Relaxed surfaces of As4Th3 (P4/nmm)

Miller indices refer to the conventional cell with roughly a = 4.2 Å, c = 20.4 Å. A slab's termination, or an adsorbate's site, needn't be the most stable one. Unless it was free, the lattice is the bulk crystal's, which may come from another functional.

A (001) slab (8 As and 6 Th atoms), relaxed in r2SCAN with the first 6 atoms held:
14
Lattice="4.1968 0 0 0 4.1968 0 0 0 33.5698" pbc="T T F"
As 1.049 1.049 13.949
Th 3.148 3.148 13.904
As 3.148 3.148 16.78
Th 1.049 1.049 17.505
As 3.148 1.049 19.832
As 1.049 3.148 19.832
As 1.049 1.049 7.676
Th 3.148 3.148 8.011
Th 1.049 1.049 10.82
As 3.148 3.148 10.915
Th 3.148 3.148 22.108
As 1.049 1.049 22.866
Th 1.049 1.049 25.644
As 3.148 3.148 25.792

A (001) slab (8 As and 6 Th atoms), relaxed in r2SCAN with the first 6 atoms held:
14
Lattice="4.1968 0 0 0 4.1968 0 0 0 33.7498" pbc="T T F"
Th 3.148 3.148 13.188
As 1.049 1.049 13.913
As 3.148 3.148 16.745
Th 1.049 1.049 16.79
As 1.049 1.049 19.801
Th 3.148 3.148 19.866
As 3.148 3.148 7.726
Th 1.049 1.049 8.477
As 3.148 1.049 10.857
As 1.049 3.148 10.857
Th 1.049 1.049 22.843
As 3.148 3.148 22.824
Th 3.148 3.148 25.69
As 1.049 1.049 26.005

A (111) slab (32 As and 24 Th atoms), relaxed in r2SCAN:
56
Lattice="5.9351 0 0 2.9676 21.1704 0 0 0 26.7208" pbc="T T F"
As 2.968 2.786 8.024
Th 5.935 2.305 8.299
As 5.935 5.573 8.311
Th 2.968 5.62 8.519
As 2.968 8.643 8.573
Th 5.935 8.616 8.886
As 5.935 11.647 8.954
As 4.183 20.806 9.105
As 7.687 20.806 9.105
Th 2.968 11.578 9.222
As 2.968 14.631 9.392
Th 5.935 14.65 9.571
As 5.935 17.478 9.914
Th 2.968 18.226 10.141
Th 2.968 1.667 10.896
As 5.935 2.459 11.104
As 2.968 5.168 11.342
Th 5.935 5.321 11.372
Th 2.968 8.284 11.687
As 5.935 8.252 11.737
As 4.39 20.358 11.937
As 7.48 20.358 11.937
Th 5.935 11.205 12.034
As 2.968 11.259 12.081
Th 2.968 14.229 12.424
As 5.935 14.295 12.411
As 2.968 17.088 12.852
Th 5.935 17.819 12.883
Th 5.935 1.271 13.838
As 2.968 2.002 13.869
As 5.935 4.795 14.31
Th 2.968 4.861 14.297
As 2.968 7.832 14.639
Th 5.935 7.886 14.687
As 4.512 19.903 14.784
As 7.358 19.903 14.784
Th 2.968 10.806 15.034
As 5.935 10.838 14.984
Th 5.935 13.77 15.349
As 2.968 13.923 15.378
As 5.935 16.632 15.617
Th 2.968 17.424 15.825
Th 2.968 0.865 16.58
As 5.935 1.613 16.807
Th 5.935 4.441 17.15
As 2.968 4.46 17.329
Th 2.968 7.513 17.499
As 4.72 19.455 17.616
As 7.151 19.455 17.616
As 5.935 7.443 17.767
Th 5.935 10.474 17.835
As 2.968 10.448 18.148
Th 2.968 13.47 18.202
As 5.935 13.517 18.409
Th 5.935 16.785 18.422
As 2.968 16.304 18.697

A (110) slab (64 As and 48 Th atoms), relaxed in r2SCAN:
112
Lattice="11.8702 0 0 0 20.9614 0 0 0 27.4902" pbc="T T F"
As 7.675 20.93 8.247
As 10.13 20.93 8.247
As 0.002 8.959 9.121
As 5.934 8.959 9.121
As 2.968 12 9.109
As 8.903 11.961 9.115
As 2.968 5.916 9.216
As 8.903 5.899 9.208
As 0.002 15.032 9.193
As 5.933 15.032 9.193
As 2.968 17.906 9.226
As 0.051 3.079 9.329
As 5.884 3.079 9.329
Th 0 5.932 9.406
Th 5.935 5.932 9.406
Th 2.968 8.991 9.406
Th 8.903 8.966 9.413
Th 0.002 11.964 9.399
Th 5.933 11.964 9.399
Th 2.968 15.048 9.366
Th 8.903 14.977 9.375
As 8.903 17.798 9.397
Th 8.903 2.413 9.466
Th 5.965 18.573 9.527
Th 11.84 18.573 9.527
Th 2.968 2.551 9.587
As 1.639 0.009 10.589
As 4.296 0.009 10.589
As 7.422 20.94 10.794
As 10.384 20.94 10.794
Th 0.008 2.247 12.249
Th 5.927 2.247 12.249
Th -0.001 9.019 12.247
Th 5.936 9.019 12.247
Th 8.903 11.925 12.239
Th 2.968 11.963 12.233
As 8.903 15.045 12.243
As 2.968 15.104 12.231
Th 2.968 18.646 12.235
As 2.968 3.114 12.334
As 8.903 3.057 12.31
As 0 5.895 12.268
As 5.935 5.895 12.268
Th 8.903 5.936 12.278
Th 2.968 6.002 12.281
As 8.903 8.927 12.282
As 2.968 8.977 12.276
As 0 12.015 12.269
As 5.935 12.015 12.269
Th 0 15.003 12.25
Th 5.935 15.003 12.25
As 0.013 17.903 12.314
As 5.923 17.903 12.314
Th 8.903 18.58 12.261
As 7.555 20.945 13.732
As 10.251 20.945 13.732
As 1.62 0.017 13.758
As 4.316 0.017 13.758
Th 2.968 2.381 15.229
As 5.948 3.059 15.176
As 11.858 3.059 15.176
As 2.968 5.917 15.248
Th 0 5.959 15.24
Th 5.935 5.959 15.24
As 0 8.946 15.221
As 5.935 8.946 15.221
Th 0.001 11.942 15.243
Th 5.934 11.942 15.243
As 2.968 12.035 15.209
As 8.903 11.984 15.215
Th 2.968 15.025 15.213
Th 8.903 14.96 15.21
As 0 15.067 15.223
As 5.935 15.067 15.223
As 8.903 17.847 15.156
As 2.968 17.904 15.18
Th 5.943 18.714 15.241
Th 11.862 18.714 15.241
Th 8.903 2.315 15.255
As 8.903 5.858 15.259
Th 2.968 9.036 15.251
Th 8.903 8.999 15.257
As 1.486 0.022 16.696
As 4.449 0.022 16.696
As 7.575 20.953 16.901
As 10.231 20.953 16.901
Th 8.903 18.41 17.903
Th 0.03 2.389 17.963
Th 5.905 2.389 17.963
Th 2.968 18.549 18.024
As 2.968 3.163 18.093
Th 8.903 5.914 18.125
Th 2.968 5.984 18.115
Th 5.938 8.998 18.091
Th 11.868 8.998 18.091
Th 2.968 11.996 18.078
Th 8.903 11.97 18.085
Th 0 15.029 18.084
Th 5.935 15.029 18.084
As 5.986 17.882 18.161
As 11.819 17.882 18.161
As 8.903 3.055 18.264
As 5.937 5.93 18.297
As 11.868 5.93 18.297
As 8.903 15.046 18.275
As 2.968 15.062 18.282
As 2.968 9.001 18.375
As 8.903 8.961 18.381
As 5.937 12.002 18.369
As 11.869 12.002 18.369
As 1.74 0.032 19.243
As 4.195 0.032 19.243

A (112) slab (32 As and 24 Th atoms), relaxed in r2SCAN:
56
Lattice="5.9351 0 0 0 21.7855 0 0 0 26.2369" pbc="T T F"
As 2.968 10.512 7.623
Th 0 10.641 7.906
As 2.968 0.854 8.34
As 0 13.482 8.419
Th 0 0.346 8.56
Th 2.968 13.344 8.657
As 1.218 19.397 9.017
As 4.717 19.397 9.017
As 0 3.575 9.05
Th 2.968 3.567 9.264
As 2.968 16.082 9.372
Th 0 16.693 9.679
As 2.968 6.509 9.778
Th 0 6.481 10.009
As 0 9.427 10.5
Th 2.968 9.458 10.471
Th 2.968 21.178 11.069
Th 0 12.359 11.347
As 0 0.149 11.358
As 2.968 12.504 11.378
As 1.425 18.571 11.746
As 4.51 18.571 11.746
As 2.968 2.76 11.993
Th 0 2.934 12.066
As 0 15.166 12.187
Th 2.968 15.914 12.337
As 0 5.818 12.824
Th 2.968 5.768 12.836
Th 0 8.741 13.401
As 2.968 8.691 13.413
Th 0 20.381 13.9
As 2.968 21.128 14.05
Th 2.968 11.576 14.171
As 0 11.749 14.244
As 1.542 17.724 14.491
As 4.393 17.724 14.491
As 0 2.005 14.859
Th 2.968 2.151 14.89
As 2.968 14.36 14.878
Th 0 15.117 15.168
As 2.968 5.082 15.737
Th 0 5.051 15.765
Th 2.968 8.028 16.228
As 0 8 16.459
Th 2.968 19.601 16.558
As 0 20.213 16.864
Th 0 10.942 16.973
As 2.968 10.935 17.186
As 1.75 16.897 17.219
As 4.186 16.897 17.219
Th 0 1.165 17.58
Th 2.968 14.163 17.677
As 2.968 1.028 17.818
As 0 13.655 17.897
Th 2.968 3.869 18.331
As 0 3.997 18.614
